Relaxed structures: P-3m1 Ag2F(10-10) on P42/mnm SnO2(101)

5 cells of Ag2F(10-10) on 3 of SnO2(101), with [0001] along [10-1]; the film is strained by +0.3% and −4.0% in the plane and +2.2% along its normal. The learned potential PET-MAD placed the film on the substrate, for up to three pairs of terminations. DFT then relaxed up to 6 Å on each side of the interface, with the rest of the substrate held and the rest of the film rigid, and the same atoms of each slab alone.

The interface (50 Ag, 25 F, 84 O and 42 Sn atoms), relaxed in r2SCAN+rVV10:
201
Lattice="0 5.7317 0 -14.2559 0 0 0 0 44.8" pbc="T T F"
O -13.379 0.989 6.835
O -8.627 0.989 6.835
O -3.876 0.989 6.835
O -12.761 3.851 6.833
O -8.009 3.851 6.833
O -3.257 3.851 6.833
Sn -12.061 2.227 7.707
Sn -7.309 2.227 7.707
Sn -2.557 2.227 7.707
Sn -14.074 5.092 7.707
Sn -9.322 5.092 7.707
Sn -4.57 5.092 7.707
O -10.97 0.513 8.405
O -6.218 0.513 8.405
O -1.466 0.513 8.405
O -10.415 3.379 8.407
O -5.663 3.379 8.407
O -0.911 3.379 8.407
O -12.801 2.027 9.588
O -8.049 2.027 9.588
O -3.297 2.027 9.588
O -13.335 4.892 9.589
O -8.584 4.892 9.589
O -3.832 4.892 9.589
Sn -11.848 0.357 10.314
Sn -7.097 0.357 10.314
Sn -2.345 0.357 10.314
Sn -9.536 3.222 10.315
Sn -4.784 3.222 10.315
Sn -0.032 3.222 10.315
O -10.431 1.568 11.135
O -5.679 1.568 11.135
O -0.927 1.568 11.135
O -10.956 4.433 11.133
O -6.204 4.433 11.133
O -1.452 4.433 11.133
O -12.803 0.232 12.162
O -8.052 0.232 12.162
O -3.299 0.232 12.162
O -13.332 3.098 12.162
O -8.58 3.098 12.162
O -3.828 3.098 12.162
Sn -9.504 1.436 12.974
Sn -4.752 1.436 12.974
Sn 0 1.436 12.974
Sn -11.88 4.302 12.974
Sn -7.128 4.302 12.974
Sn -2.376 4.302 12.974
O -10.956 2.64 13.787
O -6.204 2.64 13.787
O -1.452 2.64 13.787
O -10.427 5.506 13.787
O -5.676 5.506 13.787
O -0.923 5.506 13.787
O -13.332 1.306 14.819
O -8.58 1.306 14.819
O -3.828 1.306 14.819
O -12.803 4.172 14.819
O -8.052 4.172 14.819
O -3.299 4.172 14.819
Sn -11.88 2.51 15.631
Sn -7.128 2.51 15.631
Sn -2.376 2.51 15.631
Sn -9.504 5.376 15.631
Sn -4.752 5.376 15.631
Sn 0 5.376 15.631
O -10.956 0.848 16.444
O -6.204 0.848 16.444
O -1.452 0.848 16.444
O -10.427 3.714 16.444
O -5.676 3.714 16.444
O -0.923 3.714 16.444
O -12.803 2.38 17.476
O -8.052 2.38 17.476
O -3.299 2.38 17.476
O -13.332 5.246 17.476
O -8.58 5.246 17.476
O -3.828 5.246 17.476
Sn -11.88 0.718 18.288
Sn -7.128 0.718 18.288
Sn -2.376 0.718 18.288
Sn -9.504 3.584 18.288
Sn -4.752 3.584 18.288
Sn 0 3.584 18.288
O -10.427 1.922 19.101
O -5.676 1.922 19.101
O -0.923 1.922 19.101
O -10.956 4.788 19.101
O -6.204 4.788 19.101
O -1.452 4.788 19.101
O -12.811 0.579 20.13
O -8.063 0.58 20.119
O -3.304 0.57 20.124
O -3.809 3.446 20.122
O -13.324 3.451 20.135
O -8.57 3.452 20.123
Sn -9.485 1.809 20.929
Sn -4.719 1.799 20.933
Sn -2.383 4.647 20.948
Sn -7.144 4.657 20.933
Sn -14.228 1.802 20.952
Sn -11.901 4.652 20.953
O -0.94 0.148 21.717
O -10.448 0.156 21.683
O -5.701 0.153 21.694
O -6.16 3.026 21.735
O -10.914 3.029 21.767
O -1.42 3.007 21.762
O -13.278 1.623 22.817
O -8.514 1.611 22.762
O -3.758 1.58 22.774
O -8.063 4.493 22.803
O -3.32 4.473 22.806
O -12.804 4.498 22.85
Sn -9.58 5.697 23.488
Sn -4.837 5.661 23.5
Sn -0.085 5.691 23.539
Sn -7.035 2.801 23.583
Sn -2.291 2.773 23.628
Sn -11.739 2.819 23.656
O -6.048 1.254 24.405
O -5.77 4.164 24.434
O -1.058 4.182 24.43
O -10.781 1.249 24.45
O -1.359 1.207 24.512
O -10.486 4.227 24.484
F -3.413 2.977 25.293
F -12.808 2.793 25.375
F -8.023 2.848 25.35
Ag -2.82 5.312 25.947
Ag -11.768 5.565 26.006
Ag -8.623 4.908 26.223
Ag -14.171 4.369 26.405
Ag -6.023 0.719 26.561
Ag -5.599 3.625 26.558
Ag -0.196 1.276 26.733
F -10.158 3.353 27.166
F -1.531 3.049 27.278
Ag -8.665 1.637 27.422
Ag -3.386 1.769 27.468
Ag -11.807 1.944 27.705
Ag -4.462 5.281 28.54
Ag -1.647 5.314 28.541
Ag -7.293 5.246 28.646
Ag -10.197 5.341 28.552
Ag -13.042 5.419 28.618
F -5.901 3.151 28.743
F -3.181 3.511 29.436
F -8.652 3.495 29.479
F -11.627 3.613 29.474
F -0.145 3.609 29.52
Ag -1.614 1.857 30.118
Ag -10.176 1.834 30.212
Ag -7.297 1.782 30.217
Ag -4.506 1.779 30.238
Ag -13.049 1.869 30.313
Ag -3.024 5.358 31.147
Ag -8.765 5.34 31.173
Ag -5.89 5.306 31.157
Ag -11.611 5.369 31.173
Ag -0.219 5.368 31.172
F -13.027 3.571 32.039
F -10.176 3.571 32.039
F -7.325 3.571 32.039
F -4.474 3.571 32.039
F -1.622 3.571 32.039
Ag -11.602 1.81 32.899
Ag -8.751 1.81 32.899
Ag -5.9 1.81 32.899
Ag -3.048 1.81 32.899
Ag -0.197 1.81 32.899
Ag -13.03 5.298 33.814
Ag -10.179 5.298 33.814
Ag -7.328 5.298 33.814
Ag -4.476 5.298 33.814
Ag -1.625 5.298 33.814
F -11.595 3.755 34.947
F -8.744 3.755 34.947
F -5.893 3.755 34.947
F -3.042 3.755 34.947
F -0.191 3.755 34.947
Ag -13.03 1.845 35.385
Ag -10.179 1.845 35.385
Ag -7.327 1.845 35.385
Ag -4.476 1.845 35.385
Ag -1.625 1.845 35.385
Ag -11.611 5.577 36.732
Ag -8.76 5.577 36.732
Ag -5.909 5.577 36.732
Ag -3.057 5.577 36.732
Ag -0.206 5.577 36.732
Ag -11.604 2.367 37.748
Ag -8.753 2.367 37.748
Ag -5.901 2.367 37.748
Ag -3.05 2.367 37.748
Ag -0.199 2.367 37.748
F -13.027 4.168 37.957
F -10.176 4.168 37.957
F -7.325 4.168 37.957
F -4.474 4.168 37.957
F -1.623 4.168 37.957

The strained slab of P-3m1 Ag2F(10-10) alone (50 Ag and 25 F atoms), relaxed in r2SCAN+rVV10:
75
Lattice="0 5.7317 0 -14.2559 0 0 0 0 25.6" pbc="T T F"
F -13.019 2.951 6.861
F -10.168 2.951 6.861
F -7.317 2.951 6.861
F -4.466 2.951 6.861
F -1.614 2.951 6.861
Ag -11.593 4.755 7.107
Ag -8.742 4.755 7.107
Ag -5.89 4.755 7.107
Ag -3.039 4.755 7.107
Ag -0.188 4.755 7.107
Ag -11.594 1.547 8.096
Ag -8.743 1.547 8.096
Ag -5.891 1.547 8.096
Ag -3.04 1.547 8.096
Ag -0.189 1.547 8.096
Ag -13.018 5.29 9.454
Ag -10.167 5.29 9.454
Ag -7.316 5.29 9.454
Ag -4.465 5.29 9.454
Ag -1.613 5.29 9.454
F -11.592 3.364 9.894
F -8.741 3.364 9.894
F -5.89 3.364 9.894
F -3.039 3.364 9.894
F -0.188 3.364 9.894
Ag -13.017 1.83 11.001
Ag -10.166 1.83 11.001
Ag -7.314 1.83 11.001
Ag -4.463 1.83 11.001
Ag -1.612 1.83 11.001
Ag -11.591 5.36 11.952
Ag -8.74 5.36 11.952
Ag -5.888 5.36 11.952
Ag -3.037 5.36 11.952
Ag -0.186 5.36 11.952
F -13.013 3.591 12.798
F -10.162 3.591 12.798
F -7.31 3.591 12.798
F -4.459 3.591 12.798
F -1.608 3.591 12.798
Ag -11.587 1.831 13.659
Ag -8.736 1.831 13.659
Ag -5.885 1.831 13.659
Ag -3.034 1.831 13.659
Ag -0.183 1.831 13.659
Ag -13.015 5.318 14.574
Ag -10.164 5.318 14.574
Ag -7.313 5.318 14.574
Ag -4.462 5.318 14.574
Ag -1.611 5.318 14.574
F -11.581 3.776 15.707
F -8.73 3.776 15.707
F -5.879 3.776 15.707
F -3.027 3.776 15.707
F -0.176 3.776 15.707
Ag -13.015 1.866 16.144
Ag -10.164 1.866 16.144
Ag -7.313 1.866 16.144
Ag -4.462 1.866 16.144
Ag -1.611 1.866 16.144
Ag -11.597 5.597 17.492
Ag -8.745 5.597 17.492
Ag -5.894 5.597 17.492
Ag -3.043 5.597 17.492
Ag -0.192 5.597 17.492
Ag -11.589 2.388 18.507
Ag -8.738 2.388 18.507
Ag -5.887 2.388 18.507
Ag -3.036 2.388 18.507
Ag -0.185 2.388 18.507
F -13.013 4.189 18.717
F -10.162 4.189 18.717
F -7.311 4.189 18.717
F -4.459 4.189 18.717
F -1.608 4.189 18.717
